Relaxed point defects in Ba3SnO4 (Pmn21)

Each is one defect in a periodic cell, named by the atoms that it adds and removes. Nearby atoms may have rearranged, and its site needn't be the most stable one. Unless it was free, the lattice is the bulk crystal's, which may come from another functional.

One interstitial Ag atom (AgBa24O32Sn8, atomic moments summing to 0.4 μB), loosely relaxed in r2SCAN:
65
Lattice="0 0 -11.1473 10.4508 0 -5.5736 0 -11.1223 -5.5736" pbc="T T T"
Ba 8.005 -9.523 -19.324
O 10.299 -6.982 -17.59
Ba 10.177 -4.32 -17.593
Ba 7.32 -6.948 -16.779
O 7.693 -4.26 -16.755
Sn 4.941 -9.643 -16.651
Ba 10.448 -9.626 -16.674
O 7.866 -9.704 -16.579
O 2.789 -9.823 -16.543
O 5.15 -5.498 -15.257
O 5.201 -9.609 -14.609
O 0.049 -10.472 -14.058
Ba 2.827 -4.124 -14.14
Sn 0.253 -7.094 -14.044
Ba 7.805 -4.499 -14.033
Ba 7.983 -9.531 -13.937
Ba 5.44 -1.212 -13.945
Ba 2.598 -9.84 -13.764
O 2.357 -6.892 -13.809
O 7.579 -7.013 -13.656
Sn 10.166 -1.28 -13.675
O 8.091 -1.246 -13.709
O 10.315 -5.078 -13.553
Ba 5.063 -7.208 -13.458
O 0.038 -1.395 -11.862
O 10.411 -1.223 -11.675
Sn 5.498 -4.1 -11.456
O 7.598 -4.201 -11.258
O 5.225 -0.511 -11.344
Ba 10.415 -3.95 -11.181
Ba 8.195 -6.911 -11.062
Ba 2.707 -1.616 -11.073
O 7.891 -9.828 -10.971
Sn 5.725 -9.706 -11.04
O 2.553 -9.564 -10.983
Ba 2.367 -6.791 -11.043
O 5.112 -6.047 -11.028
Ba 7.732 -1.262 -11.003
O 1.963 -4.19 -10.815
O 5.268 -3.327 -9.616
Ag 0.526 -3.38 -9.28
O 5.453 -9.826 -9.001
O 10.424 -5.102 -8.88
Ba 5.045 -7.261 -8.747
O 0.049 -10.506 -8.526
Ba 2.626 -9.932 -8.367
O 7.529 -6.966 -8.419
Ba 7.336 -4.361 -8.433
Ba 5.4 -1.062 -8.356
Sn 10.262 -1.406 -8.328
Sn 0.341 -7.028 -8.242
O 2.456 -6.88 -8.238
Ba 3.22 -4.134 -8.175
O 8.112 -1.359 -8.221
O 2.906 -1.337 -8.183
O 5.22 -5.515 -6.899
O 0.246 -7.369 -6.241
O 5.414 -0.551 -5.713
Ba 2.904 -6.74 -5.554
Ba 0.153 -9.888 -5.546
O 2.496 -4.059 -5.53
Sn 5.47 -3.965 -5.477
Ba 7.927 -1.465 -5.486
Ba 2.763 -1.331 -5.542
O 2.947 -1.452 -2.72

One interstitial Ag atom (AgBa24O32Sn8, charge +2, atomic moments summing to 0.7 μB), loosely relaxed in r2SCAN:
65
Lattice="0 0 -11.1473 10.4508 0 -5.5736 0 -11.1223 -5.5736" pbc="T T T"
O 10.436 -10.395 -19.622
Ba 7.912 -9.504 -19.47
O 10.389 -7.056 -17.683
Ba 10.283 -4.353 -17.512
O 7.422 -9.7 -16.681
Ba 10.373 -9.649 -16.695
Ba 7.765 -6.986 -16.744
O 7.732 -4.262 -16.725
Sn 5.176 -9.799 -16.584
O 2.963 -9.686 -16.636
O 5.334 -4.071 -14.753
O 5.259 -9.665 -14.569
Sn 0.262 -7.066 -14.124
Ba 2.76 -4.134 -14.122
Ba 7.894 -4.324 -13.981
Ba 5.317 -1.325 -13.975
Ba 8.015 -9.629 -13.85
Ba 5.151 -7.026 -13.854
O 2.413 -6.87 -13.905
O 7.622 -6.933 -13.911
Ba 2.631 -9.822 -13.796
O 7.951 -1.178 -13.739
Sn 10.037 -1.195 -13.711
O 0.142 -1.419 -11.892
O 10.323 -1.186 -11.718
O 5.242 -6.224 -11.251
Sn 5.446 -4.188 -11.292
O 5.21 -0.666 -11.314
Ba 8.129 -6.924 -11.207
O 7.591 -4.161 -11.238
Ba 10.412 -3.875 -11.15
O 7.81 -9.793 -11.059
Sn 5.595 -9.744 -11.097
O 2.385 -9.648 -11.085
Ba 2.521 -6.869 -11.141
Ba 2.704 -1.653 -11.006
Ba 7.746 -1.306 -10.941
O 1.969 -4.223 -10.676
O 5.298 -3.875 -9.283
Ag 0.469 -3.283 -9.247
O 5.341 -9.67 -9.047
O 0.105 -10.496 -8.558
Ba 5.176 -7.005 -8.59
Ba 7.716 -4.218 -8.513
Ba 2.674 -9.756 -8.393
Sn 0.315 -6.967 -8.449
O 7.628 -6.85 -8.399
O 2.476 -6.938 -8.315
Ba 5.313 -1.263 -8.3
O 2.756 -1.395 -8.232
O 7.879 -1.34 -8.231
Ba 3.011 -4.215 -8.086
O 0.047 -5.043 -7.872
O 0.087 -7.644 -6.554
O 5.19 -6.191 -5.877
Ba 0.191 -9.954 -5.557
Ba 2.573 -6.899 -5.595
Sn 5.53 -4.17 -5.626
Ba 7.974 -1.44 -5.622
Ba 2.668 -1.296 -5.593
O 5.345 -0.647 -5.605
O 2.469 -4.071 -5.475
O 0.001 -5.05 -3.284
Sn 0.295 -1.394 -2.782
O 2.59 -1.339 -2.708
